Relaxed structures from a DFT study of the reaction 2 N (adatoms) → N2(g) (desorption of a group V dimer) at two adatoms in neighbouring hollows (bare N and bare N) on clean GaN(0001) with N adatoms

They can include metastable forms and reference structures, such as a clean host or a free molecule. Learned potentials proposed many of the starting structures, and made any amorphous part.

A slab (B3F9Ga48H9N51), relaxed in r2SCAN+rVV10 with the first 45 atoms held:
120
Lattice="11.0051 0 0 -5.5026 9.5307 0 0 0 27.5" pbc="T T F"
F 3.091 1.156 6
F 8.459 2.099 6
F -0.544 3.099 6
F -2.412 4.332 6
F 2.956 5.276 6
F 4.958 6.276 6
F 3.091 7.509 6
F -2.546 8.453 6
F -0.544 9.453 6
B 3.668 0 6.457
B -1.834 3.177 6.457
B 3.668 6.354 6.457
H 9.171 0 6.987
H 0.917 1.588 6.987
H 6.42 1.588 6.987
H 3.668 3.177 6.987
H 0.917 4.765 6.987
H 6.42 4.765 6.987
H -1.834 6.354 6.987
H -4.585 7.942 6.987
H 0.917 7.942 6.987
N 3.668 0 7.997
N 9.171 0 7.997
N 0.917 1.588 7.997
N 6.42 1.588 7.997
N -1.834 3.177 7.997
N 3.668 3.177 7.997
N 0.917 4.765 7.997
N 6.42 4.765 7.997
N -1.834 6.354 7.997
N 3.668 6.354 7.997
N -4.585 7.942 7.997
N 0.917 7.942 7.997
Ga 1.834 0 8.635
Ga 7.337 0 8.635
Ga -0.917 1.588 8.635
Ga 4.586 1.588 8.635
Ga 1.834 3.177 8.635
Ga 7.337 3.177 8.635
Ga -0.917 4.765 8.635
Ga 4.585 4.765 8.635
Ga -3.668 6.354 8.635
Ga 1.834 6.354 8.635
Ga -0.917 7.942 8.635
Ga 4.585 7.942 8.635
N 7.347 0.013 10.58
N 4.589 1.593 10.562
N 10.081 1.576 10.598
N 1.833 3.18 10.567
N 7.342 3.164 10.584
N -0.911 4.775 10.573
N 4.583 4.756 10.568
N -3.665 6.355 10.561
N 1.828 6.358 10.579
N -0.916 7.932 10.58
N 4.588 7.958 10.579
N -3.684 9.522 10.581
Ga 3.667 0.008 11.2
Ga 0.918 1.591 11.217
Ga 6.398 1.59 11.245
Ga -1.819 3.193 11.223
Ga 3.674 3.165 11.235
Ga 0.913 4.769 11.23
Ga 6.419 4.761 11.2
Ga -1.838 6.343 11.238
Ga 3.678 6.36 11.203
Ga 6.411 7.925 11.242
Ga 0.92 7.957 11.215
Ga 3.67 9.516 11.267
N 3.651 0.006 13.129
N 6.421 4.745 13.104
N 3.689 6.37 13.134
N 0.917 1.597 13.155
N 6.365 1.598 13.192
N -1.783 3.22 13.197
N 3.671 3.15 13.157
N 0.925 4.787 13.172
N -1.844 6.335 13.184
N 6.409 7.887 13.189
N 0.926 7.995 13.151
N 3.671 9.506 13.279
Ga 7.333 3.182 13.75
Ga 1.864 6.382 13.743
Ga -0.942 7.954 13.739
Ga -3.678 9.495 13.742
Ga 7.299 0.07 13.839
Ga -0.906 1.604 13.757
Ga 1.87 3.209 13.827
Ga 4.587 4.747 13.783
Ga -0.858 4.842 13.919
Ga 7.317 6.276 13.865
Ga 4.623 7.861 13.936
Ga 4.506 1.57 13.968
N 7.443 3.129 15.638
N 4.618 4.828 15.626
N 1.847 6.475 15.641
N -0.89 7.932 15.643
N -3.77 9.507 15.647
N 1.814 3.184 15.734
N 7.297 6.169 15.777
N 7.303 0.127 15.941
N 4.429 1.461 15.902
N -0.917 1.596 15.853
Ga 0.978 1.604 16.022
N -0.814 4.885 16.044
N 4.635 7.879 16.039
Ga 0.901 8.002 16.026
Ga -1.79 3.277 16.109
Ga 3.67 9.492 16.17
Ga 6.347 4.574 16.441
Ga 3.58 6.177 16.519
Ga -1.971 9.353 16.491
Ga 6.206 1.86 16.572
Ga 1.221 4.816 16.566
Ga -1.949 6.548 16.559
Ga -4.349 7.861 16.557
Ga 3.862 3.49 16.947
N 5.668 3.278 17.731
N 2.733 4.915 17.747
N -2.734 7.97 17.667

A slab (B3F9Ga48H9N49), relaxed in r2SCAN+rVV10 with the first 45 atoms held:
118
Lattice="11.0051 0 0 -5.5026 9.5307 0 0 0 27.5" pbc="T T F"
F 3.091 1.156 6
F 8.459 2.099 6
F -0.544 3.099 6
F -2.412 4.332 6
F 2.956 5.276 6
F 4.958 6.276 6
F 3.091 7.509 6
F -2.546 8.453 6
F -0.544 9.453 6
B 3.668 0 6.457
B -1.834 3.177 6.457
B 3.668 6.354 6.457
H 9.171 0 6.987
H 0.917 1.588 6.987
H 6.42 1.588 6.987
H 3.668 3.177 6.987
H 0.917 4.765 6.987
H 6.42 4.765 6.987
H -1.834 6.354 6.987
H -4.585 7.942 6.987
H 0.917 7.942 6.987
N 3.668 0 7.997
N 9.171 0 7.997
N 0.917 1.588 7.997
N 6.42 1.588 7.997
N -1.834 3.177 7.997
N 3.668 3.177 7.997
N 0.917 4.765 7.997
N 6.42 4.765 7.997
N -1.834 6.354 7.997
N 3.668 6.354 7.997
N -4.585 7.942 7.997
N 0.917 7.942 7.997
Ga 1.834 0 8.635
Ga 7.337 0 8.635
Ga -0.917 1.588 8.635
Ga 4.586 1.588 8.635
Ga 1.834 3.177 8.635
Ga 7.337 3.177 8.635
Ga -0.917 4.765 8.635
Ga 4.585 4.765 8.635
Ga -3.668 6.354 8.635
Ga 1.834 6.354 8.635
Ga -0.917 7.942 8.635
Ga 4.585 7.942 8.635
N 1.824 0.006 10.574
N 7.344 0.006 10.576
N 4.591 1.598 10.571
N 10.082 1.585 10.586
N 1.836 3.187 10.576
N 7.329 3.17 10.579
N -0.911 4.768 10.574
N 4.583 4.755 10.579
N 1.834 6.347 10.586
N 7.332 6.346 10.565
N -0.906 7.936 10.574
N 4.585 7.949 10.574
Ga 3.672 0.007 11.196
Ga 0.91 1.6 11.217
Ga 6.41 1.591 11.242
Ga -1.84 3.188 11.223
Ga 3.675 3.17 11.242
Ga 6.411 4.75 11.233
Ga 0.906 4.77 11.248
Ga -1.832 6.348 11.211
Ga 3.681 6.354 11.223
Ga 0.931 7.942 11.217
Ga 6.414 7.941 11.211
Ga 3.678 9.524 11.248
N 3.669 0.001 13.129
N -1.839 6.354 13.139
N -4.583 7.938 13.14
N 0.905 1.619 13.16
N 6.394 1.58 13.189
N -1.846 3.208 13.176
N 3.674 3.151 13.189
N 6.403 4.736 13.166
N 0.896 4.777 13.212
N 3.701 6.36 13.176
N 0.949 7.947 13.16
N 3.69 9.518 13.212
Ga 1.835 0 13.743
Ga -0.918 7.943 13.743
Ga 7.341 0.026 13.79
Ga -0.941 1.632 13.802
Ga 1.854 3.194 13.79
Ga 7.33 6.342 13.754
Ga 1.884 6.355 13.802
Ga 4.562 1.548 13.916
Ga 7.337 3.147 13.856
Ga -0.978 4.798 13.909
Ga 4.56 4.751 13.856
Ga 4.644 7.906 13.909
N 1.805 0.08 15.652
N 7.297 6.285 15.661
N -0.834 7.957 15.652
N 7.389 0.018 15.804
N 10.049 1.651 15.787
N 7.326 3.12 15.801
N 1.823 3.231 15.806
N 4.541 4.728 15.801
N 1.907 6.352 15.787
N 4.52 1.476 15.883
N -0.996 4.88 15.906
N 4.724 7.931 15.907
Ga 0.888 1.626 16.057
Ga 6.391 4.716 16.074
Ga 0.861 4.827 16.142
Ga 0.964 7.936 16.056
Ga 3.75 9.513 16.141
Ga -1.949 6.555 16.51
Ga -4.354 7.943 16.51
Ga -1.936 9.354 16.507
Ga 6.376 1.596 16.6
Ga 3.695 3.144 16.6
Ga 9.109 3.224 16.933
Ga 3.739 6.322 16.932
N -2.741 7.96 17.621
